Relaxed structures from a DFT study of an O vacancy in a stack of monoclinic HfO2(010) between Mo(110) electrodes

They can include metastable forms and reference structures, such as a clean host or a free molecule. Learned potentials proposed many of the starting structures, and made any amorphous part.

A periodic cell (Hf56Mo75O111), relaxed in r2SCAN:
242
Lattice="10.59 0 0 -1.6816 10.0883 0 0.6864 0.2743 29.7696" pbc="T T T"
Mo 3.629 1.666 -0.002
Mo 1.21 3.645 0.033
Mo 6.768 7.677 0.019
Mo 9.11 2.947 0.06
Mo 6.646 5.069 0.142
Mo 1.363 6.383 0.111
Mo 1.661 8.967 0.073
Mo 8.967 0.263 0.172
Mo 4.908 0.655 2.148
Mo 7.562 1.307 2.173
Mo -0.252 1.989 2.241
Mo 2.412 2.667 2.207
Mo 5.114 3.335 2.156
Mo 7.861 4.025 2.18
Mo -0.074 4.675 2.193
Mo 2.683 5.365 2.154
Mo 5.355 6.009 2.18
Mo 8.11 6.75 2.203
Mo 0.211 7.339 2.194
Mo 2.98 8.055 2.155
Mo 5.654 8.717 2.173
Mo 8.396 9.411 2.204
Mo 0.497 10.061 2.179
Mo 8.806 0.33 4.422
Mo 0.922 0.996 4.415
Mo 3.64 1.675 4.381
Mo 6.352 2.348 4.38
Mo 9.051 3.024 4.392
Mo 1.188 3.687 4.395
Mo 3.907 4.367 4.393
Mo 6.599 5.046 4.396
Mo 9.323 5.701 4.4
Mo 1.448 6.365 4.376
Mo 4.154 7.053 4.384
Mo 6.874 7.726 4.383
Mo -1.004 8.399 4.432
Mo 1.706 9.071 4.371
Mo 4.411 9.746 4.41
Mo 2.904 8.04 6.547
Mo 4.869 0.659 6.609
Mo 7.596 1.379 6.593
Mo 10.288 2.015 6.639
Mo 2.433 2.697 6.577
Mo 5.116 3.36 6.6
Mo 7.83 4.056 6.585
Mo -0.031 4.718 6.583
Mo 2.652 5.362 6.589
Mo 5.403 6.058 6.631
Mo 8.06 6.737 6.641
Mo 0.228 7.414 6.594
Mo 5.597 8.743 6.627
Mo 8.338 9.415 6.644
Mo 0.484 10.102 6.62
Mo 3.979 7.103 8.65
Mo 6.33 2.394 8.696
Mo 9.343 5.742 8.664
Mo 1.683 9.028 8.657
Mo 8.698 0.247 8.77
Mo 0.88 1.12 8.762
Mo 3.628 1.752 8.836
Mo 8.998 3.213 8.815
Mo 1.204 3.673 8.783
Mo 3.905 4.371 8.818
Mo -0.971 8.391 8.794
Mo 4.481 9.822 8.795
Mo 6.446 5.094 8.872
Mo 1.369 6.227 8.938
Mo 6.959 7.743 8.932
O 9.978 0.84 10.291
O 3.454 8.631 10.268
O 0.465 9.093 10.41
O 6.662 6.314 10.659
O 3.541 1.385 10.836
O 8.811 3.127 10.812
O 1.529 6.493 10.971
Hf 5.218 2.457 11.338
Hf 4.959 7.429 11.27
Hf -0.288 7.342 11.387
Hf 0.018 2.519 11.457
Hf 7.933 4.827 11.538
Hf 2.678 4.896 11.604
Hf 2.09 9.676 11.74
Hf 7.548 9.733 11.805
O 5.53 0.684 12.268
O 9.731 5.629 12.264
O 4.436 5.82 12.31
O 0.221 0.777 12.536
O 1.459 3.472 12.63
O 6.676 3.454 12.61
O 6.054 8.448 12.682
O 4.047 3.415 12.8
O 8.71 8.33 12.783
O 0.749 8.415 12.873
O 3.39 8.355 12.91
O 8.146 0.797 13.112
O 9.547 3.269 13.123
O 7.215 5.814 13.247
O 2.927 0.726 13.315
O 1.973 5.779 13.386
Hf 5.463 4.791 13.83
Hf 4.731 9.793 13.835
Hf 0.207 4.777 13.94
Hf -0.503 9.794 13.95
Hf 2.819 2.516 14.293
Hf 8.1 2.516 14.304
Hf 7.308 7.518 14.318
Hf 2.039 7.551 14.353
O 6.321 1.465 14.89
O 0.129 6.569 14.922
O 5.463 6.56 14.899
O 1.106 1.478 14.994
O 4.221 3.922 15.332
O 8.719 8.95 15.341
O 1.568 3.909 15.421
O 6.859 3.91 15.387
O 3.438 8.976 15.383
O 6.086 8.952 15.389
O 9.52 3.968 15.472
O 0.791 8.939 15.498
O 3.708 1.514 15.848
O 8.996 1.487 15.799
O 2.845 6.546 15.917
O 8.117 6.537 15.874
Hf 5.464 2.527 16.441
Hf 0.165 2.538 16.475
Hf -0.673 7.571 16.505
Hf 4.633 7.577 16.474
Hf 2.881 4.776 16.919
Hf 8.162 4.769 16.911
Hf 2.061 9.843 16.923
Hf 7.336 9.831 16.895
O 5.502 0.796 17.541
O 10.764 0.782 17.542
O 4.66 5.813 17.527
O 9.924 5.831 17.567
O 1.455 3.408 17.942
O 6.748 3.404 17.924
O 5.909 8.454 17.931
O 4.11 3.399 18.034
O 9.4 3.388 18.049
O 0.613 8.447 17.978
O 8.547 8.446 18.018
O 3.27 8.452 18.049
O 2.844 0.791 18.44
O 8.126 0.784 18.418
O 2.011 5.823 18.457
O 7.287 5.826 18.454
Hf 0.23 4.802 19.077
Hf 5.526 4.8 19.068
Hf 4.684 9.843 19.069
Hf -0.613 9.851 19.066
Hf 2.813 2.546 19.508
Hf 8.109 2.539 19.495
Hf 1.964 7.586 19.511
Hf 7.255 7.58 19.495
O 1.049 1.52 20.121
O 6.337 1.507 20.141
O 0.199 6.56 20.137
O 5.474 6.561 20.13
O 9.526 3.95 20.535
O 8.678 8.98 20.514
O 1.595 3.944 20.628
O 4.236 3.946 20.559
O 6.885 3.935 20.614
O 0.736 8.985 20.635
O 3.385 8.987 20.554
O 6.03 8.973 20.628
O 3.685 1.53 21.05
O 8.999 1.511 21.001
O 8.127 6.559 21.032
O 2.834 6.564 21.065
Hf 0.173 2.571 21.652
Hf 5.469 2.561 21.659
Hf -0.7 7.607 21.654
Hf 4.601 7.588 21.678
Hf 2.891 4.819 22.121
Hf 8.168 4.806 22.092
Hf 2.021 9.851 22.096
Hf 7.31 9.854 22.071
O 5.475 0.815 22.73
O 10.779 0.792 22.677
O 4.669 5.833 22.737
O 9.943 5.836 22.693
O 6.772 3.419 23.126
O 9.41 3.395 23.139
O 1.489 3.454 23.133
O 0.564 8.492 23.146
O 3.212 8.47 23.235
O 5.848 8.468 23.168
O 8.502 8.45 23.166
O 4.135 3.432 23.261
O 8.118 0.769 23.607
O 2.897 0.769 23.68
O 2.041 5.871 23.692
O 7.31 5.852 23.674
Hf 0.231 4.861 24.232
Hf -0.693 9.882 24.24
Hf 5.555 4.808 24.294
Hf 4.607 9.882 24.262
Hf 2.86 2.546 24.679
Hf 8.182 2.537 24.651
Hf 1.863 7.647 24.709
Hf 7.199 7.641 24.679
O 1.088 1.586 25.166
O 0.101 6.632 25.248
O 5.418 6.576 25.347
O 6.429 1.483 25.368
O 9.539 3.992 25.569
O 8.534 9.056 25.633
O 6.95 3.873 25.776
O 4.326 4.028 25.84
O 3.244 9.05 25.768
O 1.632 3.921 25.897
O 0.575 8.977 25.874
O 5.888 8.973 25.884
O 9.254 1.484 26.095
O 3.886 1.668 26.239
O 2.696 6.645 26.335
O 7.998 6.683 26.307
Hf 4.457 7.654 26.791
Hf 0.35 2.559 26.888
Hf 9.737 7.691 26.864
Hf 5.695 2.561 26.99
Hf 8.304 4.828 27.149
Hf 2.976 4.846 27.197
Hf 1.557 10.146 27.24
Hf 6.977 10.063 27.221
O 1.507 1.032 27.613
O 10.044 5.841 27.639
O 7.216 1.349 27.927
O 9.356 3.268 27.922
O 4.534 6.012 28.067
O 6.661 4.128 28.272
O 8.503 9.101 28.305
O 4.945 0.41 28.39
Mo 1.69 1.341 29.644
Mo 10.017 6.061 29.628
Mo 5.016 10.035 29.564
Mo 4.53 4.545 29.683
Mo 4.947 7.352 29.717
Mo -0.327 8.625 29.692
Mo 7.137 2.551 29.762
